Relaxed structures from a DFT study of W(NtBu)2(NMe2)2 adsorbed on amorphous Si3N4 with 4.3 NH2 and 4.3 NH per nm²

They can include metastable forms and reference structures, such as a clean host or a free molecule. Learned potentials proposed many of the starting structures, and made any amorphous part.

A slab (C12H86N96Si62W), relaxed in r2SCAN+rVV10 with the first 78 atoms held:
257
Lattice="14.8504 0 0 -0.2059 15.6823 0 0 0 33" pbc="T T F"
H 13.02 4.703 5
H 5.492 12.544 5
H 11.577 2.737 5.169
H 2.224 5.796 5.18
H 4.048 10.578 5.169
H 9.546 13.637 5.18
H 4.895 0.087 5.398
H 6.408 2.757 5.417
H 12.217 7.928 5.398
H 13.73 10.598 5.417
H 0.223 4.558 5.589
H 7.545 12.399 5.589
H 4.157 3.87 5.727
H 11.479 11.711 5.727
H 0.017 7.137 5.786
H 7.34 14.978 5.786
Si 12.192 3.86 5.898
Si 4.664 11.701 5.898
H 9.923 7.277 6.009
H 2.395 15.118 6.009
H 13.265 0.943 6.179
H 5.737 8.784 6.179
N 12.342 7.451 6.282
N 4.814 15.292 6.282
H 1.965 1.413 6.474
N 8.97 2.868 6.483
N 0.587 4.529 6.536
Si 2.178 5.07 6.478
H 9.287 9.254 6.474
N 1.441 10.709 6.483
N 7.909 12.37 6.536
Si 9.501 12.911 6.478
N 3.631 4.099 6.553
H 8.647 6.42 6.608
H 5.314 6.986 6.606
N 10.953 11.94 6.553
H 1.118 14.262 6.608
H 12.636 14.827 6.606
Si 7.124 2.7 6.714
N 10.98 4.927 6.706
Si 14.446 10.541 6.714
N 3.452 12.768 6.706
N 5.484 6.014 6.828
N 12.807 13.855 6.828
Si 10.975 6.671 6.867
Si 13.918 7.426 6.882
Si 3.447 14.512 6.867
Si 6.389 15.267 6.882
N 8.33 5.551 7.019
N 0.802 13.392 7.019
N 13.073 3.293 7.276
N 5.545 11.134 7.276
N 2.119 1.667 7.433
Si 9.514 4.366 7.401
N 9.441 9.508 7.433
Si 1.986 12.207 7.401
N 6.909 1.189 7.522
Si 13.011 1.568 7.501
N 14.232 9.03 7.522
Si 5.483 9.409 7.501
Si 4.238 5.205 7.707
Si 11.56 13.046 7.707
Si 14.318 4.451 7.774
Si 6.811 5.541 7.783
N 2.79 6.118 7.84
Si 6.79 12.292 7.774
Si 14.133 13.382 7.783
N 10.112 13.959 7.84
Si 9.845 1.893 7.914
N 6.641 3.792 7.904
Si 2.317 9.735 7.914
N 13.963 11.633 7.904
N 11.346 1.037 7.985
N 3.818 8.878 7.985
N 14.023 6.166 8.137
N 6.495 14.007 8.137
N 10.729 7.092 8.543
N 3.201 14.934 8.543
Si 3.142 1.02 8.626
N 14.398 1.108 8.575
Si 0.948 2.163 8.623
Si 10.458 8.861 8.635
N 6.837 8.97 8.566
Si 8.243 9.997 8.595
N 9.888 3.38 8.776
Si 2.891 7.548 8.836
N 2.326 11.24 8.786
Si 10.301 15.386 8.788
N 9.076 0.688 8.941
N 1.486 8.562 8.882
N 4.635 1.663 8.981
Si 5.55 3.078 9.03
N 0.439 3.772 8.996
N 7.782 11.608 9.011
N 11.879 9.653 9.108
Si 12.855 11.069 9.105
Si 7.415 1.053 9.207
Si 14.698 8.992 9.226
N 4.681 4.516 9.339
N 6.436 6.356 9.326
N 11.838 12.432 9.278
N 13.798 14.115 9.404
N 2.142 1.83 9.815
Si 13.833 6.379 9.826
N 9.345 9.52 9.809
Si 6.344 14.146 9.847
Si 7.006 7.833 9.93
Si 14.397 15.625 9.947
N 6.793 2.437 10.075
Si 11.051 6.283 10.119
Si 3.523 14.076 10.12
N 13.681 7.998 10.237
N 14.036 10.404 10.203
N 11.333 15.231 10.161
N 6.414 0.075 10.258
N 12.552 5.384 10.339
N 5.035 13.141 10.292
Si 12.316 13.759 10.293
Si 10.238 3.401 10.436
N 3.518 7.36 10.448
Si 2.664 11.209 10.441
Si 5.738 5.325 10.512
Si 4.983 1.005 10.591
Si 0.726 4.356 10.604
N 0.436 6.002 10.57
N 7.804 13.755 10.62
N 9.985 5.078 10.682
N 8.402 7.198 10.703
Si 12.295 8.952 10.659
Si 8.082 12.117 10.668
N 11.781 2.671 10.832
N 4.197 10.456 10.776
N 2.49 12.877 10.842
N 0.947 15.053 10.76
N 3.609 15.508 11.132
Si 12.068 0.94 11.174
Si 2.719 2.667 11.242
N 2.336 4.334 11.205
N 11.09 7.719 11.191
N 13.804 0.761 11.282
N 6.162 8.544 11.288
Si 4.422 8.755 11.26
Si 9.79 10.162 11.3
Si 12.763 3.995 11.419
N 7.16 4.665 11.375
Si 8.54 5.645 11.414
N 1.595 10.291 11.411
Si 5.224 11.741 11.366
N 9.596 11.829 11.387
H 8.057 14.341 11.401
N 4.372 2.34 11.544
N 9.128 2.654 11.5
Si 7.468 2.987 11.532
Si 3.129 5.916 11.529
H 0.615 6.472 11.455
N 14.441 3.502 11.602
N 6.881 11.235 11.587
Si 0 10.78 11.694
Si 1.142 13.574 11.684
N 11.514 10.206 11.794
Si 2.228 0.136 11.883
N 4.779 5.659 11.894
Si 9.451 7.747 11.949
N 12.234 13.24 11.879
H 9.523 1.938 12.106
H 2.04 9.702 12.106
N -0.022 12.427 12.102
Si 14.753 1.91 12.238
Si 11.098 12.126 12.226
H 13.87 12.819 12.248
N 1.673 1.73 12.33
Si 7.116 9.659 12.317
H 4.816 2.554 12.431
N 8.855 9.284 12.435
N 11.198 0.644 12.64
H 5.107 5.194 12.729
H 11.663 9.837 12.733
N 2.14 6.488 12.814
N 9.11 6.372 12.921
N 3.828 8.788 12.902
H 11.026 15.342 12.894
N 6.784 2.337 12.98
N 12.137 4.506 12.955
H 14.465 8.867 13.013
N 14.158 9.831 12.97
N 4.707 12.065 13.001
N 1.704 14.557 13.012
H 6.886 1.335 13.105
H 3.795 12.502 13.069
H 12.38 5.457 13.204
H 2.356 7.392 13.213
H 3.985 9.71 13.301
H 11.507 1.205 13.426
H 9.845 5.88 13.418
H 1.813 5.811 13.487
H 4.269 8.107 13.509
H 5.364 12.625 13.534
H 6.602 14.872 13.55
H 8.354 15.189 13.639
H 12.389 3.89 13.719
H 7.746 13.521 13.657
N 14.014 1.827 13.803
H 7.111 2.764 13.844
H 2.293 14.263 13.775
H 14.192 10.238 13.894
N 10.814 11.961 13.894
N 6.644 9.764 13.954
C 7.547 14.543 13.997
H 13.902 0.878 14.14
H 9.518 3.402 14.195
H 5.807 10.275 14.189
H 4.443 0.889 14.322
H 4.541 3.48 14.264
H 9.988 11.521 14.265
H 14.48 2.367 14.521
H 2.791 3.416 14.558
H 6.811 8.982 14.569
H 11.327 12.499 14.57
H 7.765 4.986 14.701
H 2.729 0.931 14.774
C 3.772 3.466 15.039
H 9.656 1.908 15.14
C 3.748 0.957 15.164
C 9.442 2.974 15.204
C 7.462 14.586 15.528
H 3.849 4.392 15.614
H 5.346 14.128 15.564
C 7.736 4.595 15.727
H 6.4 12.7 15.698
H 3.908 0.094 15.815
N 8.117 3.19 15.764
H 10.216 3.452 15.822
H 8.895 12.982 15.83
H 9.617 14.601 15.783
C 3.989 2.248 15.949
N 7.515 0.258 15.979
C 6.271 13.744 15.998
H 6.731 4.726 16.128
C 8.757 14.023 16.128
H 8.429 5.206 16.323
N 5.338 2.29 16.446
W 7.027 1.816 16.658
H 1.993 2.309 16.794
C 3.029 2.313 17.142
H 6.183 13.786 17.085
H 8.716 14.073 17.218
H 3.2 3.224 17.719
H 3.179 1.454 17.797
H 9.178 0.776 18.343
N 7.348 1.781 18.592
C 8.53 1.141 19.14
H 5.582 2.73 19.193
C 6.469 2.28 19.632
H 8.256 0.288 19.777
H 9.106 1.845 19.755
H 6.979 3.033 20.247
H 6.157 1.466 20.302

A slab (C12H86N96Si62W), relaxed in r2SCAN+rVV10 with the first 78 atoms held:
257
Lattice="14.8504 0 0 -0.2059 15.6823 0 0 0 33" pbc="T T F"
H 13.02 4.703 5
H 5.492 12.544 5
H 11.577 2.737 5.169
H 2.224 5.796 5.18
H 4.048 10.578 5.169
H 9.546 13.637 5.18
H 4.895 0.087 5.398
H 6.408 2.757 5.417
H 12.217 7.928 5.398
H 13.73 10.598 5.417
H 0.223 4.558 5.589
H 7.545 12.399 5.589
H 4.157 3.87 5.727
H 11.479 11.711 5.727
H 0.017 7.137 5.786
H 7.34 14.978 5.786
Si 12.192 3.86 5.898
Si 4.664 11.701 5.898
H 9.923 7.277 6.009
H 2.395 15.118 6.009
H 13.265 0.943 6.179
H 5.737 8.784 6.179
N 12.342 7.451 6.282
N 4.814 15.292 6.282
H 1.965 1.413 6.474
N 8.97 2.868 6.483
N 0.587 4.529 6.536
Si 2.178 5.07 6.478
H 9.287 9.254 6.474
N 1.441 10.709 6.483
N 7.909 12.37 6.536
Si 9.501 12.911 6.478
N 3.631 4.099 6.553
H 8.647 6.42 6.608
H 5.314 6.986 6.606
N 10.953 11.94 6.553
H 1.118 14.262 6.608
H 12.636 14.827 6.606
Si 7.124 2.7 6.714
N 10.98 4.927 6.706
Si 14.446 10.541 6.714
N 3.452 12.768 6.706
N 5.484 6.014 6.828
N 12.807 13.855 6.828
Si 10.975 6.671 6.867
Si 13.918 7.426 6.882
Si 3.447 14.512 6.867
Si 6.389 15.267 6.882
N 8.33 5.551 7.019
N 0.802 13.392 7.019
N 13.073 3.293 7.276
N 5.545 11.134 7.276
N 2.119 1.667 7.433
Si 9.514 4.366 7.401
N 9.441 9.508 7.433
Si 1.986 12.207 7.401
N 6.909 1.189 7.522
Si 13.011 1.568 7.501
N 14.232 9.03 7.522
Si 5.483 9.409 7.501
Si 4.238 5.205 7.707
Si 11.56 13.046 7.707
Si 14.318 4.451 7.774
Si 6.811 5.541 7.783
N 2.79 6.118 7.84
Si 6.79 12.292 7.774
Si 14.133 13.382 7.783
N 10.112 13.959 7.84
Si 9.845 1.893 7.914
N 6.641 3.792 7.904
Si 2.317 9.735 7.914
N 13.963 11.633 7.904
N 11.346 1.037 7.985
N 3.818 8.878 7.985
N 14.023 6.166 8.137
N 6.495 14.007 8.137
N 10.729 7.092 8.543
N 3.201 14.934 8.543
Si 3.142 1.02 8.626
N 14.398 1.108 8.575
Si 0.948 2.162 8.623
Si 10.458 8.861 8.634
N 6.838 8.972 8.565
Si 8.244 9.999 8.595
N 9.884 3.378 8.777
Si 2.892 7.548 8.836
N 2.327 11.24 8.786
Si 10.3 15.386 8.789
N 9.076 0.689 8.942
N 1.487 8.562 8.883
N 4.637 1.662 8.978
Si 5.549 3.078 9.03
N 0.44 3.772 8.995
N 7.782 11.608 9.011
N 11.88 9.652 9.104
Si 12.855 11.069 9.105
Si 7.415 1.054 9.209
Si 14.699 8.992 9.225
N 4.681 4.518 9.338
N 6.434 6.359 9.324
N 11.838 12.432 9.278
N 13.797 14.115 9.404
N 2.141 1.829 9.815
Si 13.834 6.379 9.825
N 9.348 9.525 9.809
Si 6.344 14.146 9.846
Si 7.006 7.835 9.928
Si 14.394 15.626 9.948
N 6.787 2.436 10.084
Si 11.052 6.281 10.117
Si 3.523 14.077 10.12
N 13.682 7.998 10.237
N 14.035 10.403 10.204
N 11.331 15.23 10.163
N 6.413 0.075 10.258
N 12.553 5.383 10.337
N 5.035 13.141 10.292
Si 12.316 13.759 10.294
Si 10.235 3.4 10.438
N 3.519 7.359 10.449
Si 2.666 11.21 10.441
Si 5.737 5.329 10.509
Si 4.984 1.006 10.59
Si 0.724 4.354 10.604
N 0.437 6.002 10.569
N 7.805 13.755 10.615
N 9.984 5.079 10.678
N 8.405 7.203 10.696
Si 12.293 8.95 10.653
Si 8.082 12.118 10.668
N 11.778 2.672 10.832
N 4.199 10.457 10.779
N 2.491 12.878 10.842
N 0.945 15.054 10.761
N 3.606 15.511 11.129
Si 12.065 0.94 11.178
Si 2.715 2.666 11.244
N 2.334 4.334 11.206
N 11.093 7.719 11.187
N 13.801 0.761 11.282
N 6.162 8.543 11.287
Si 4.423 8.755 11.261
Si 9.792 10.164 11.3
Si 12.763 3.994 11.419
N 7.16 4.673 11.369
Si 8.541 5.65 11.409
N 1.596 10.293 11.409
Si 5.227 11.743 11.366
N 9.596 11.831 11.39
H 8.056 14.344 11.393
N 4.366 2.337 11.544
N 9.123 2.655 11.506
Si 7.466 2.997 11.537
Si 3.127 5.915 11.528
H 0.615 6.474 11.453
N 14.44 3.501 11.601
N 6.883 11.233 11.588
Si 0.001 10.781 11.693
Si 1.143 13.575 11.683
N 11.517 10.205 11.791
Si 2.225 0.136 11.884
N 4.777 5.655 11.893
Si 9.454 7.748 11.944
N 12.236 13.238 11.879
H 9.526 1.949 12.119
H 2.04 9.7 12.103
N -0.02 12.427 12.104
Si 14.75 1.909 12.241
Si 11.095 12.131 12.226
H 13.871 12.818 12.248
N 1.671 1.73 12.333
Si 7.117 9.656 12.317
H 4.85 2.609 12.394
N 8.859 9.284 12.435
N 11.187 0.659 12.638
H 5.109 5.197 12.73
H 11.67 9.828 12.727
N 2.142 6.485 12.816
N 9.114 6.373 12.913
N 3.827 8.787 12.902
H 10.98 15.362 12.909
N 6.757 2.394 12.992
N 12.136 4.511 12.951
H 14.429 8.861 12.984
N 14.162 9.838 12.977
N 4.721 12.077 13.005
N 1.704 14.556 13.012
H 3.825 12.547 13.076
H 6.819 1.403 13.194
H 12.4 5.453 13.21
H 2.351 7.389 13.219
H 3.99 9.707 13.302
H 11.476 1.227 13.426
H 9.842 5.871 13.408
H 8.236 15.611 13.442
H 1.788 5.808 13.474
H 4.269 8.104 13.508
H 5.403 12.607 13.534
H 8.451 13.852 13.494
H 6.814 14.543 13.569
H 12.357 3.881 13.714
N 14.005 1.825 13.8
H 6.975 2.891 13.848
H 2.287 14.255 13.776
H 4.146 0.764 13.851
H 14.283 10.221 13.905
N 10.762 12.014 13.892
C 7.854 14.684 13.879
N 6.643 9.748 13.952
H 13.863 0.875 14.125
H 5.825 10.28 14.203
H 4.031 3.183 14.334
H 10.04 11.41 14.254
H 9.121 3.353 14.45
H 14.477 2.345 14.529
H 6.806 8.964 14.565
H 11.45 12.27 14.58
H 7.212 5.048 14.757
C 4.105 0.62 14.94
H 3.046 0.592 15.228
H 4.355 15.342 15.177
H 10.203 4.421 15.349
H 9.868 0.379 15.404
C 4.144 2.975 15.408
H 10.099 14.341 15.388
C 7.966 14.725 15.407
C 9.47 3.616 15.451
N 4.8 1.699 15.621
H 8.283 6.115 15.649
H 8.227 12.573 15.565
H 6.549 13.112 15.728
H 3.134 2.972 15.841
C 7.598 5.272 15.755
C 9.404 15.077 15.799
N 7.261 0.016 15.938
H 9.969 2.745 15.88
H 4.718 3.781 15.863
C 7.585 13.353 15.978
C 8.314 4.055 16.355
H 6.764 5.566 16.397
N 7.353 2.999 16.511
W 6.483 1.46 16.599
H 9.506 15.1 16.886
H 7.683 13.353 17.066
C 8.86 4.416 17.743
H 9.593 5.222 17.668
H 9.338 3.545 18.196
H 5.867 14.696 18.279
H 8.05 4.744 18.397
N 6.162 1.098 18.503
H 6.225 3.109 19.095
C 5.762 15.453 19.054
C 6.048 2.124 19.522
H 4.763 15.354 19.502
H 6.498 15.248 19.845
H 5.049 2.116 19.979
H 6.78 1.956 20.325

A slab (C12H86N96Si62W), relaxed in r2SCAN+rVV10 with the first 78 atoms held:
257
Lattice="14.8504 0 0 -0.2059 15.6823 0 0 0 33" pbc="T T F"
H 13.02 4.703 5
H 5.492 12.544 5
H 11.577 2.737 5.169
H 2.224 5.796 5.18
H 4.048 10.578 5.169
H 9.546 13.637 5.18
H 4.895 0.087 5.398
H 6.408 2.757 5.417
H 12.217 7.928 5.398
H 13.73 10.598 5.417
H 0.223 4.558 5.589
H 7.545 12.399 5.589
H 4.157 3.87 5.727
H 11.479 11.711 5.727
H 0.017 7.137 5.786
H 7.34 14.978 5.786
Si 12.192 3.86 5.898
Si 4.664 11.701 5.898
H 9.923 7.277 6.009
H 2.395 15.118 6.009
H 13.265 0.943 6.179
H 5.737 8.784 6.179
N 12.342 7.451 6.282
N 4.814 15.292 6.282
H 1.965 1.413 6.474
N 8.97 2.868 6.483
N 0.587 4.529 6.536
Si 2.178 5.07 6.478
H 9.287 9.254 6.474
N 1.441 10.709 6.483
N 7.909 12.37 6.536
Si 9.501 12.911 6.478
N 3.631 4.099 6.553
H 8.647 6.42 6.608
H 5.314 6.986 6.606
N 10.953 11.94 6.553
H 1.118 14.262 6.608
H 12.636 14.827 6.606
Si 7.124 2.7 6.714
N 10.98 4.927 6.706
Si 14.446 10.541 6.714
N 3.452 12.768 6.706
N 5.484 6.014 6.828
N 12.807 13.855 6.828
Si 10.975 6.671 6.867
Si 13.918 7.426 6.882
Si 3.447 14.512 6.867
Si 6.389 15.267 6.882
N 8.33 5.551 7.019
N 0.802 13.392 7.019
N 13.073 3.293 7.276
N 5.545 11.134 7.276
N 2.119 1.667 7.433
Si 9.514 4.366 7.401
N 9.441 9.508 7.433
Si 1.986 12.207 7.401
N 6.909 1.189 7.522
Si 13.011 1.568 7.501
N 14.232 9.03 7.522
Si 5.483 9.409 7.501
Si 4.238 5.205 7.707
Si 11.56 13.046 7.707
Si 14.318 4.451 7.774
Si 6.811 5.541 7.783
N 2.79 6.118 7.84
Si 6.79 12.292 7.774
Si 14.133 13.382 7.783
N 10.112 13.959 7.84
Si 9.845 1.893 7.914
N 6.641 3.792 7.904
Si 2.317 9.735 7.914
N 13.963 11.633 7.904
N 11.346 1.037 7.985
N 3.818 8.878 7.985
N 14.023 6.166 8.137
N 6.495 14.007 8.137
N 10.729 7.092 8.543
N 3.201 14.934 8.543
Si 3.14 1.019 8.627
N 14.398 1.108 8.576
Si 0.948 2.163 8.623
Si 10.458 8.861 8.636
N 6.838 8.972 8.565
Si 8.244 9.999 8.596
N 9.886 3.38 8.777
Si 2.891 7.548 8.835
N 2.326 11.24 8.785
Si 10.302 15.386 8.787
N 9.076 0.687 8.942
N 1.486 8.562 8.883
N 4.635 1.663 8.977
Si 5.547 3.078 9.028
N 0.442 3.772 8.994
N 7.781 11.609 9.012
N 11.879 9.653 9.111
Si 12.856 11.069 9.107
Si 7.414 1.052 9.207
Si 14.698 8.993 9.227
N 4.68 4.517 9.338
N 6.434 6.359 9.323
N 11.839 12.432 9.277
N 13.8 14.114 9.404
N 2.141 1.83 9.817
Si 13.833 6.38 9.825
N 9.347 9.522 9.81
Si 6.343 14.145 9.848
Si 7.009 7.834 9.928
Si 14.397 15.625 9.949
N 6.782 2.432 10.081
Si 11.05 6.281 10.119
Si 3.522 14.075 10.118
N 13.681 7.999 10.239
N 14.04 10.406 10.203
N 11.334 15.23 10.16
N 6.414 0.073 10.258
N 12.552 5.383 10.334
N 5.035 13.139 10.292
Si 12.318 13.758 10.293
Si 10.239 3.401 10.437
N 3.521 7.358 10.445
Si 2.665 11.208 10.44
Si 5.737 5.328 10.509
Si 4.984 1.007 10.586
Si 0.728 4.354 10.602
N 0.435 6 10.567
N 7.796 13.75 10.631
N 9.986 5.078 10.687
N 8.406 7.199 10.699
Si 12.291 8.949 10.662
Si 8.08 12.113 10.672
N 11.782 2.672 10.829
N 4.198 10.453 10.772
N 2.491 12.876 10.842
N 0.947 15.053 10.763
N 3.607 15.51 11.124
Si 12.069 0.941 11.172
Si 2.718 2.665 11.248
N 2.337 4.334 11.206
N 11.09 7.716 11.193
N 13.804 0.76 11.283
N 6.162 8.54 11.286
Si 4.423 8.752 11.257
Si 9.793 10.162 11.302
Si 12.768 3.995 11.415
N 7.162 4.668 11.361
Si 8.539 5.647 11.414
H 0.621 6.478 11.446
N 1.597 10.292 11.412
Si 5.224 11.736 11.363
N 9.596 11.829 11.384
H 8.096 14.358 11.377
N 4.37 2.332 11.55
N 9.125 2.651 11.497
Si 7.468 2.992 11.528
Si 3.129 5.916 11.526
N 14.444 3.497 11.596
N 6.88 11.228 11.587
Si 0.002 10.781 11.694
Si 1.144 13.574 11.686
N 11.515 10.206 11.799
Si 2.229 0.136 11.885
N 4.778 5.657 11.893
N 12.237 13.237 11.878
Si 9.449 7.745 11.952
H 9.517 1.922 12.091
H 2.042 9.699 12.104
N -0.019 12.427 12.108
Si 14.754 1.909 12.241
Si 11.087 12.14 12.229
H 13.872 12.818 12.25
N 1.675 1.728 12.336
Si 7.115 9.653 12.317
H 4.845 2.592 12.409
N 8.856 9.284 12.435
N 11.192 0.658 12.635
H 5.107 5.197 12.73
H 11.662 9.832 12.737
N 2.136 6.494 12.804
N 9.095 6.374 12.923
N 3.827 8.785 12.899
H 11.012 15.362 12.91
N 6.771 2.395 12.991
N 12.156 4.514 12.95
H 14.445 8.861 12.994
N 14.162 9.833 12.974
N 4.711 12.06 13
N 1.709 14.556 13.013
H 3.811 12.521 13.071
H 6.769 1.399 13.178
H 12.38 5.472 13.187
H 2.342 7.398 13.209
H 3.988 9.706 13.297
H 11.487 1.237 13.412
H 1.752 5.822 13.45
H 9.809 5.877 13.443
H 4.271 8.103 13.503
H 5.385 12.6 13.531
H 7.005 14.686 13.484
H 4.739 15.241 13.523
H 12.421 3.906 13.717
N 14.01 1.83 13.802
H 7.116 2.843 13.832
H 2.283 14.257 13.785
H 14.247 10.226 13.902
N 10.752 12.032 13.89
N 6.642 9.742 13.953
H 13.86 0.882 14.126
H 4.026 3.391 14.151
H 5.809 10.252 14.203
H 9.502 2.968 14.275
H 9.961 11.535 14.266
H 14.498 2.341 14.528
H 6.823 8.96 14.564
H 11.371 12.407 14.587
C 7.078 14.748 14.581
C 4.744 15.343 14.618
H 6.181 4.649 14.691
H 8.081 15.082 14.845
H 4.243 0.445 14.892
H 3.104 4.67 14.963
H 6.944 13.726 14.97
H 4.383 14.39 15.039
C 3.621 3.718 15.11
N 6.077 15.661 15.104
C 9.524 3.513 15.221
H 10.429 4.124 15.23
H 8.661 4.181 15.262
H 10.569 0.946 15.418
H 2.899 2.969 15.438
H 5.251 5.901 15.529
C 5.747 4.933 15.652
C 4.749 3.875 16.135
H 11.637 2.113 16.222
C 10.689 1.573 16.302
N 5.398 2.604 16.3
N 8.295 1.785 16.424
C 9.512 2.551 16.412
H 6.56 5.047 16.372
W 6.594 1.32 16.512
H 10.73 0.924 17.179
H 3.654 5.261 17.401
C 4.165 4.299 17.489
C 9.607 3.343 17.721
H 3.447 3.556 17.84
H 10.544 3.903 17.764
H 8.775 4.045 17.794
H 4.96 4.389 18.231
N 6.305 0.577 18.305
H 4.281 1.116 18.414
H 9.564 2.667 18.577
H 8.084 15.626 18.561
C 5.042 0.626 19.018
C 7.138 15.629 19.099
H 6.872 14.591 19.341
H 4.486 15.297 19.266
H 7.484 0.481 20.05
H 5.149 1.179 19.962
